Relaxed structures: P6/mmm HfB2(11-20) on Ibam Ba2ZnBi2(110)

6 cells of HfB2(11-20) on 2 of Ba2ZnBi2(110), with [0001] along [001]; the film is strained by +2.1% and −0.9% in the plane and −0.2% along its normal. The learned potential PET-MAD placed the film on the substrate, for up to three pairs of terminations. DFT then relaxed up to 6 Å on each side of the interface, with the rest of the substrate held and the rest of the film rigid, and the same atoms of each slab alone.

The interface (96 B, 32 Ba, 32 Bi, 48 Hf and 16 Zn atoms), relaxed in r2SCAN+rVV10:
224
Lattice="7.094 0 0 0 16.1349 0 0 0 51.2" pbc="T T F"
Ba 3.542 1.131 6.648
Ba 7.089 9.199 6.648
Bi 7.091 1.103 7.111
Bi 3.544 9.17 7.111
Ba 7.093 4.511 8.27
Ba 3.546 12.579 8.27
Bi 3.542 3.931 8.565
Bi 7.089 11.999 8.565
Zn 1.706 1.845 9.263
Zn 5.381 1.844 9.262
Zn 1.834 9.911 9.262
Zn 5.253 9.913 9.263
Bi 7.091 7.771 9.852
Bi 3.544 15.839 9.852
Ba 3.545 7.163 10.198
Ba 7.092 15.231 10.198
Bi 7.091 2.594 11.363
Bi 3.544 10.661 11.363
Ba 3.547 2.62 12.027
Ba 0 10.687 12.027
Ba 0 5.844 12.962
Ba 3.547 13.912 12.962
Bi 3.547 5.857 13.654
Bi 0 13.924 13.654
Ba 0 1.25 14.725
Ba 3.547 9.318 14.725
Bi 3.547 0.684 15.123
Bi 0 8.751 15.123
Zn 1.774 6.613 15.751
Zn 5.321 6.613 15.751
Zn 1.774 14.68 15.751
Zn 5.321 14.68 15.751
Bi 0 4.474 16.378
Bi 3.547 12.541 16.378
Ba 3.547 3.907 16.776
Ba 0 11.975 16.776
Bi 3.547 7.368 17.848
Bi 0 15.436 17.848
Ba 0 7.381 18.54
Ba 3.547 15.448 18.54
Ba 0 2.538 19.474
Ba 3.547 10.605 19.474
Bi 3.547 2.55 20.167
Bi 0 10.618 20.167
Ba 3.547 6.011 21.238
Ba 0 14.079 21.238
Bi 0 5.445 21.636
Bi 3.547 13.512 21.636
Zn 1.774 3.306 22.263
Zn 5.321 3.306 22.263
Zn 1.774 11.374 22.263
Zn 5.321 11.374 22.263
Bi 0 1.168 22.891
Bi 3.547 9.235 22.891
Ba 3.547 0.601 23.289
Ba 0 8.669 23.289
Bi 3.547 4.062 24.36
Bi 0 12.13 24.36
Ba 0 4.075 25.053
Ba 3.547 12.142 25.053
Ba 3.547 7.299 25.987
Ba 0 15.366 25.987
Bi 7.058 7.301 26.395
Bi 3.561 15 27.373
Bi 6.987 2.137 27.794
Ba 3.496 2.428 27.858
Ba 0.012 11.119 27.895
Bi 3.517 10.231 28.07
Zn 1.443 8.129 28.576
Zn 5.561 8.192 28.598
Zn 1.531 15.762 29.233
Zn 5.685 15.911 29.157
Ba 6.967 5.692 30.051
Ba 3.557 12.976 30.75
Ba 3.471 8.085 30.949
Bi 7.056 14.153 30.982
Bi 3.544 0.786 31.073
Ba 0.222 2.157 31.074
Bi 3.404 4.31 31.173
Bi 6.922 9.751 31.221
Hf 1.597 15.703 33.416
Hf 5.166 15.726 33.411
B 3.354 1.459 33.512
B 3.364 3.167 33.537
Hf 1.54 4.998 33.496
Hf 5.186 4.991 33.491
B 6.909 6.765 33.499
B 6.911 8.491 33.507
Hf 1.668 10.372 33.497
Hf 5.064 10.369 33.508
B 3.37 13.904 33.539
B 6.907 1.393 33.593
B 6.907 3.191 33.587
B 3.361 6.838 33.614
B 3.362 8.58 33.625
B 3.366 12.145 33.552
B 6.911 12.16 33.572
B 6.91 13.845 33.566
B 3.368 0.481 34.971
B 6.913 0.483 35.044
Hf 1.572 2.291 34.99
Hf 5.149 2.293 34.991
B 3.36 4.109 35.008
B 3.362 5.874 35.039
B 6.908 5.88 35.045
Hf 1.587 7.67 35.003
Hf 5.137 7.67 35.001
B 6.911 9.47 34.992
B 6.912 11.229 35.029
Hf 1.611 13.042 34.999
Hf 5.12 13.043 34.997
B 3.371 14.846 35.01
B 6.918 14.848 34.994
B 6.907 4.092 35.066
B 3.363 9.475 35.098
B 3.366 11.26 35.073
B 3.363 1.393 36.574
B 6.91 1.386 36.614
B 3.362 3.188 36.584
B 6.909 3.189 36.616
Hf 1.589 4.983 36.613
Hf 5.135 4.982 36.612
B 3.362 6.771 36.618
B 6.909 6.773 36.608
B 3.363 8.57 36.633
B 6.91 8.567 36.588
Hf 1.59 10.36 36.624
Hf 5.138 10.359 36.624
B 6.911 12.148 36.599
B 3.364 12.156 36.618
B 6.91 13.943 36.587
B 3.365 13.955 36.604
Hf 1.592 15.738 36.591
Hf 5.138 15.738 36.592
B 3.363 0.499 38.153
B 6.911 0.498 38.167
Hf 1.592 2.291 38.169
Hf 5.134 2.291 38.169
B 3.362 4.083 38.163
B 6.909 4.084 38.173
B 3.362 5.877 38.172
B 6.91 5.878 38.169
Hf 1.588 7.67 38.179
Hf 5.138 7.67 38.179
B 3.363 9.464 38.179
B 6.91 9.466 38.162
B 3.363 11.259 38.174
B 6.91 11.258 38.168
Hf 1.589 13.052 38.176
Hf 5.138 13.052 38.176
B 3.364 14.844 38.163
B 6.911 14.844 38.156
B 3.363 1.397 39.727
B 6.91 1.397 39.727
B 3.363 3.188 39.725
B 6.91 3.188 39.725
Hf 1.589 4.981 39.726
Hf 5.136 4.981 39.726
B 3.363 6.775 39.727
B 6.91 6.775 39.727
B 3.363 8.566 39.725
B 6.91 8.566 39.725
Hf 1.589 10.36 39.726
Hf 5.136 10.36 39.726
B 3.363 12.153 39.727
B 6.91 12.153 39.727
B 3.363 13.944 39.725
B 6.91 13.944 39.725
Hf 1.589 15.738 39.726
Hf 5.136 15.738 39.726
B 3.364 0.5 41.275
B 6.911 0.5 41.275
Hf 1.589 2.293 41.298
Hf 5.136 2.293 41.298
B 3.364 4.084 41.276
B 6.911 4.084 41.276
B 3.364 5.879 41.275
B 6.911 5.879 41.275
Hf 1.589 7.672 41.298
Hf 5.136 7.672 41.298
B 3.364 9.462 41.276
B 6.911 9.462 41.276
B 3.364 11.257 41.275
B 6.911 11.257 41.275
Hf 1.589 13.05 41.298
Hf 5.136 13.05 41.298
B 3.364 14.84 41.276
B 6.911 14.84 41.276
B 3.363 1.397 42.847
B 6.91 1.397 42.847
B 3.365 3.185 42.845
B 6.912 3.185 42.845
B 3.363 6.775 42.847
B 6.91 6.775 42.847
B 3.365 8.563 42.845
B 6.912 8.563 42.845
B 3.363 12.154 42.847
B 6.91 12.154 42.847
B 3.365 13.941 42.845
B 6.912 13.941 42.845
Hf 1.591 4.981 42.865
Hf 5.138 4.981 42.865
Hf 1.591 10.359 42.865
Hf 5.138 10.359 42.865
Hf 1.591 15.738 42.865
Hf 5.138 15.738 42.865
B 3.363 0.463 44.35
B 6.91 0.463 44.35
Hf 1.589 2.292 44.43
Hf 5.136 2.292 44.43
B 3.366 4.117 44.352
B 6.913 4.117 44.352
B 3.363 5.842 44.35
B 6.91 5.842 44.35
Hf 1.589 7.67 44.43
Hf 5.136 7.67 44.43
B 3.366 9.495 44.352
B 6.913 9.495 44.352
B 3.363 11.22 44.35
B 6.91 11.22 44.35
Hf 1.589 13.048 44.43
Hf 5.136 13.048 44.43
B 3.366 14.874 44.352
B 6.913 14.874 44.352

The strained slab of P6/mmm HfB2(11-20) alone (96 B and 48 Hf atoms), relaxed in r2SCAN+rVV10:
144
Lattice="7.094 0 0 0 16.1349 0 0 0 24" pbc="T T F"
Hf 1.56 5.056 6.495
Hf 5.107 5.056 6.495
Hf 1.56 10.435 6.495
Hf 5.107 10.435 6.495
Hf 1.56 15.813 6.495
Hf 5.107 15.813 6.495
B 3.334 1.525 6.603
B 6.881 1.525 6.603
B 3.334 3.208 6.604
B 6.881 3.208 6.604
B 3.334 6.903 6.603
B 6.881 6.903 6.603
B 3.334 8.586 6.604
B 6.881 8.586 6.604
B 3.334 12.282 6.603
B 6.881 12.282 6.603
B 3.334 13.965 6.604
B 6.881 13.965 6.604
B 3.334 0.559 8.066
B 6.881 0.559 8.066
Hf 1.56 2.367 8.072
Hf 5.107 2.367 8.072
B 3.334 4.175 8.066
B 6.881 4.175 8.066
B 3.334 5.938 8.066
B 6.881 5.938 8.066
Hf 1.56 7.745 8.072
Hf 5.107 7.745 8.072
B 3.334 9.553 8.066
B 6.881 9.553 8.066
B 3.334 11.316 8.066
B 6.881 11.316 8.066
Hf 1.56 13.123 8.072
Hf 5.107 13.123 8.072
B 3.334 14.931 8.066
B 6.881 14.931 8.066
B 3.334 1.468 9.655
B 6.881 1.468 9.655
B 3.334 3.266 9.655
B 6.881 3.266 9.655
Hf 1.56 5.056 9.667
Hf 5.107 5.056 9.667
B 3.334 6.846 9.655
B 6.881 6.846 9.655
B 3.334 8.644 9.655
B 6.881 8.644 9.655
Hf 1.56 10.434 9.667
Hf 5.107 10.434 9.667
B 3.334 12.225 9.655
B 6.881 12.225 9.655
B 3.334 14.022 9.655
B 6.881 14.022 9.655
Hf 1.56 15.813 9.667
Hf 5.107 15.813 9.667
B 3.334 0.573 11.217
B 6.881 0.573 11.217
Hf 1.56 2.367 11.231
Hf 5.107 2.367 11.231
B 3.334 4.161 11.216
B 6.881 4.161 11.216
B 3.334 5.952 11.217
B 6.881 5.952 11.217
Hf 1.56 7.745 11.231
Hf 5.107 7.745 11.231
B 3.334 9.539 11.216
B 6.881 9.539 11.216
B 3.334 11.33 11.217
B 6.881 11.33 11.217
Hf 1.56 13.123 11.231
Hf 5.107 13.123 11.231
B 3.334 14.917 11.216
B 6.881 14.917 11.216
B 3.334 1.472 12.778
B 6.881 1.472 12.778
B 3.333 3.262 12.776
B 6.88 3.262 12.776
Hf 1.56 5.056 12.777
Hf 5.107 5.056 12.777
B 3.334 6.85 12.778
B 6.881 6.85 12.778
B 3.333 8.641 12.776
B 6.88 8.641 12.776
Hf 1.56 10.434 12.777
Hf 5.107 10.434 12.777
B 3.334 12.228 12.778
B 6.881 12.228 12.778
B 3.333 14.019 12.776
B 6.88 14.019 12.776
Hf 1.56 15.813 12.777
Hf 5.107 15.813 12.777
B 3.334 0.575 14.326
B 6.881 0.575 14.326
Hf 1.559 2.368 14.348
Hf 5.106 2.368 14.348
B 3.335 4.158 14.327
B 6.882 4.158 14.327
B 3.334 5.953 14.326
B 6.881 5.953 14.326
Hf 1.559 7.746 14.348
Hf 5.106 7.746 14.348
B 3.335 9.537 14.327
B 6.882 9.537 14.327
B 3.334 11.332 14.326
B 6.881 11.332 14.326
Hf 1.559 13.125 14.348
Hf 5.106 13.125 14.348
B 3.335 14.915 14.327
B 6.882 14.915 14.327
B 3.334 1.472 15.898
B 6.881 1.472 15.898
B 3.336 3.259 15.896
B 6.883 3.259 15.896
Hf 1.562 5.056 15.916
Hf 5.109 5.056 15.916
B 3.334 6.85 15.898
B 6.881 6.85 15.898
B 3.336 8.637 15.896
B 6.883 8.637 15.896
Hf 1.562 10.434 15.916
Hf 5.109 10.434 15.916
B 3.334 12.228 15.898
B 6.881 12.228 15.898
B 3.336 14.016 15.896
B 6.883 14.016 15.896
Hf 1.562 15.812 15.916
Hf 5.109 15.812 15.916
B 3.334 0.538 17.401
B 6.881 0.538 17.401
B 3.336 4.191 17.403
B 6.883 4.191 17.403
B 3.334 5.916 17.401
B 6.881 5.916 17.401
B 3.336 9.57 17.403
B 6.883 9.57 17.403
B 3.334 11.294 17.401
B 6.881 11.294 17.401
B 3.336 14.948 17.403
B 6.883 14.948 17.403
Hf 1.56 2.366 17.48
Hf 5.107 2.366 17.48
Hf 1.56 7.744 17.48
Hf 5.107 7.744 17.48
Hf 1.56 13.123 17.48
Hf 5.107 13.123 17.48
